Relaxed point defects in DyNiOsSi2 (P4/nmm)

Each is one defect in a periodic cell, named by the atoms that it adds and removes. Nearby atoms may have rearranged, and its site needn't be the most stable one. Unless it was free, the lattice is the bulk crystal's, which may come from another functional.

One interstitial H atom (Dy4HNi4Os4Si8), relaxed in r2SCAN with the lattice free:
21
Lattice="-4.0935 -4.094 -0.0012 0 -4.0912 9.4599 0 16.3705 -18.9175" pbc="T T T"
Os -3.105 11.228 -14.213
Os -1.057 13.276 -14.223
Si -3.11 9.181 -13.005
Dy -1.057 11.219 -11.786
Si -3.102 9.174 -10.561
Ni -3.106 7.12 -9.481
Ni -1.057 9.205 -9.461
Si -1.057 7.088 -8.433
H -1.057 8.99 -7.932
Dy -3.054 5.103 -7.184
Si -1.057 7.129 -5.954
Os -3.101 3.043 -4.755
Os -1.057 5.086 -4.743
Si -3.097 0.995 -3.546
Dy -1.057 3.051 -2.324
Si -3.105 0.989 -1.103
Ni -1.057 1.009 -0.078
Ni -3.101 -1.066 -0.023
Si -1.057 -0.974 1.023
Dy -3.152 -3.082 2.274
Si -1.057 -1.043 3.494
